Relaxed point defects in RbHoBr4 (C2/c)

Each is one defect in a periodic cell, named by the atoms that it adds and removes. Nearby atoms may have rearranged, and its site needn't be the most stable one. Unless it was free, the lattice is the bulk crystal's, which may come from another functional.

Se in place of one Br atom (Br31Ho8Rb8Se, charge -1), relaxed in r2SCAN+rVV10:
48
Lattice="-7.7913 -7.5717 6.9537 7.7913 -7.5717 -6.9537 5.5605 0 12.8291" pbc="T T T"
Br 5.312 -6.706 -4.736
Br 7.803 -8.563 -2.524
Br 2.608 -12.242 -2.018
Ho 5.995 -6.366 -1.964
Br 3.661 -4.956 -1.698
Br 4.13 -8.682 -1.354
Br 6.492 -6.682 0.847
Rb 4.903 -3.496 1.024
Br 1.243 -14.129 1.058
Br 6.577 -10.594 1.222
Ho 4.631 -8.718 1.356
Br 1.523 -2.823 1.367
Br 2.679 -10.541 1.695
Ho -0.538 -1.104 1.715
Rb -0.659 -11.047 1.787
Br 2.782 -6.628 1.968
Br 5.202 -8.554 4.148
Br 5.317 -4.57 4.312
Ho 3.41 -6.439 4.68
Rb 3.142 -11.743 4.823
Se -0.16 -12.002 4.873
Br 1.44 -4.625 4.995
Rb -1.866 -4.076 5.063
Br 1.568 -8.478 5.389
Br 4.02 -6.493 7.45
Rb 7.58 -10.983 7.75
Br 4.253 -10.393 7.787
Rb 2.11 -3.409 8.038
Ho 2.248 -8.63 8.09
Br 5.445 -2.926 8.13
Br 0.385 -10.508 8.47
Br 0.323 -6.6 8.68
Br 2.795 -8.46 10.852
Ho 6.188 -14.022 11.168
Br 2.687 -4.537 11.152
Rb 6.046 -4.116 11.26
Br 4.254 -12.175 11.442
Ho 0.838 -6.475 11.425
Rb 0.893 -11.776 11.485
Br -1.195 -4.754 11.765
Br 4.369 -0.968 11.775
Br -0.927 -8.613 12.032
Br 1.48 -6.623 14.161
Br 1.552 -10.549 14.523
Br 3.19 -3.088 14.726
Ho -0.37 -8.697 14.787
Br -2.19 -6.59 15.369
Br 0.225 -8.56 17.52

Se in place of one Br atom (Br31Ho8Rb8Se, charge +3), loosely relaxed in r2SCAN+rVV10:
48
Lattice="-7.7913 -7.5717 6.9537 7.7913 -7.5717 -6.9537 5.5605 0 12.8291" pbc="T T T"
Ho 7.16 -7.26 -5.091
Br 7.593 -8.105 -2.462
Ho 5.617 -6.151 -1.771
Br 3.59 -7.868 -0.945
Br 4.544 -3.844 -0.89
Se 1.603 -12.254 0.182
Br 3.873 -11.526 0.425
Br 6.601 -10.242 0.772
Br 6.658 -6.605 0.771
Br -1.159 -2.198 1.082
Ho 4.655 -8.465 1.544
Br 1.925 -9.01 2.314
Br 3.953 -6.09 3.078
Br -0.485 -12.302 3.375
Rb -2.125 -8.935 3.847
Rb 3.196 -12.626 4.085
Br 5.037 -9.43 4.169
Rb -1.555 -3.656 4.332
Ho 2.662 -7.885 4.754
Br 0.414 -6.411 5.079
Br 1.585 -10.155 5.989
Rb 8.171 -10.474 6.124
Br 3.775 -7.268 7.227
Rb 1.738 -4.458 7.946
Br 5.216 -10.521 8.395
Br -5.682 -7.13 8.397
Br 10.049 -6.857 8.51
Br 4.587 -2.633 8.516
Ho 2.639 -9.566 8.563
Br 0.355 -7.91 8.83
Rb -1.806 -10.878 9.105
Br 1.502 -11.877 9.302
Br 8.657 -11.746 9.279
Ho 6.285 -12.638 10.098
Br 3.05 -8.878 11.213
Br 2.589 -5.051 11.217
Br -1.217 -5.407 11.282
Rb 6.071 -3.965 11.336
Ho 0.837 -7.118 11.499
Br 6.213 -10.327 11.831
Br 4.416 -13.603 12.184
Br -0.955 -9.283 12.212
Rb 1.52 -11.864 12.697
Br 1.328 -7.229 14.206
Br -2.623 -6.43 14.889
Ho -1.025 -8.716 14.994
Br 0.607 -10.781 15.687
Br -0.398 -7.648 17.512

One Ho vacancy (Br40Ho9Rb10, net moment 1 μB), relaxed in r2SCAN+rVV10:
59
Lattice="13.0771 0 -7.2233 -0.2747 -7.5717 -13.0987 12.5277 0 -33.4207" pbc="T T T"
Ho 23.892 -6.578 -48.581
Br 20.136 -6.57 -44.756
Rb 15.854 -4.322 -42.078
Ho 20.873 -6.503 -42.016
Br 19.219 -4.437 -41.424
Br 15.578 -3.404 -38.678
Br 10.782 -6.683 -38.555
Rb 18.895 -3.267 -38.151
Br 17.834 -6.586 -38.04
Rb 13.426 -4.445 -35.66
Br 14.704 -1.057 -35.658
Ho 18.602 -6.522 -35.327
Br 9.909 -4.89 -35.199
Br 22.002 -0.937 -35.232
Br 16.942 -4.392 -34.937
Br 11.908 -2.237 -33.3
Br 20.003 -2.774 -32.21
Br 8.464 -7.002 -32.133
Br 13.073 -4.008 -32.029
Rb 16.696 -3.307 -31.526
Br 15.446 -6.522 -31.274
Rb 11.085 -3.802 -28.831
Br 7.676 -4.943 -28.591
Ho 16.16 -6.552 -28.532
Br 19.028 -0.786 -28.428
Br 12.931 -0.989 -28.337
Br 14.467 -4.479 -28.162
Br 6.071 -6.926 -25.401
Br 10.75 -3.257 -25.417
Br 17.545 -2.845 -25.371
Ho 9.064 -1.15 -25.2
Rb 14.174 -3.012 -24.963
Br 12.981 -6.306 -24.722
Br 9.656 -1.163 -22.456
Rb 8.523 -4.5 -22.394
Ho 13.379 -6.326 -21.921
Br 5.199 -4.937 -21.704
Br 11.864 -4.105 -21.66
Br 16.699 -0.734 -21.714
Br 8.269 -3.363 -19.011
Br 3.671 -7.087 -18.615
Br 15.096 -2.716 -18.623
Ho 6.618 -1.269 -18.54
Rb 11.667 -3.29 -18.236
Br 11.056 -6.73 -17.994
Br 7.326 -1.237 -15.793
Rb 5.868 -4.442 -15.502
Br 9.304 -4.712 -15.223
Br 14.298 -0.81 -14.974
Br 2.539 -4.833 -14.93
Br 5.834 -3.299 -12.228
Rb 9.271 -3.557 -11.962
Br 0.659 -6.473 -11.886
Br 12.445 -2.53 -11.861
Ho 4.196 -1.193 -11.798
Br 4.927 -1.201 -9.065
Br 11.318 -0.329 -8.602
Br 0.038 -4.556 -8.134
Ho 1.609 -1.102 -5.013
